Relaxed crystal structures

K2(N3)I (P4/mbm), relaxed in r2SCAN:
{"group": "P4/mbm", "cell": {"a": 6.078, "c": 7.709}, "sites": [["K", "4e", 0, 0, 0.2662], ["N", "2c", 0, 0.5, 0.5], ["N", "4h", 0.1368, 0.6368, 0.5], ["I", "2d", 0, 0.5, 0]]}

Sr(N3)2 (I4/mmm), relaxed in r2SCAN:
{"group": "I4/mmm", "cell": {"a": 4.528, "c": 10.765}, "sites": [["Sr", "2a", 0, 0, 0], ["N", "4d", 0, 0.5, 0.25], ["N", "8g", 0, 0.5, 0.141]]}

KN3 (C2/m), relaxed in r2SCAN:
{"group": "C2/m", "cell": {"a": 7.172, "b": 4.195, "c": 5.792, "beta": 111.35}, "sites": [["K", "2a", 0, 0, 0], ["N", "2d", 0, 0.5, 0.5], ["N", "4i", 0.0836, 0.5, 0.7162]]}

KN3 (P4/mmm), relaxed in r2SCAN:
{"group": "P4/mmm", "cell": {"a": 3.557, "c": 5.443}, "sites": [["K", "1a", 0, 0, 0], ["N", "1d", 0.5, 0.5, 0.5], ["N", "2h", 0.5, 0.5, 0.284]]}

Ba(N3)2 (C2/m), relaxed in r2SCAN:
{"group": "C2/m", "cell": {"a": 11.221, "b": 4.738, "c": 4.771, "beta": 105.27}, "sites": [["Ba", "2a", 0, 0, 0], ["N", "4i", 0.1505, 0.5, 0.1014], ["N", "4i", 0.2501, 0.5, 0.2609], ["N", "4i", 0.3503, 0.5, 0.4152]]}
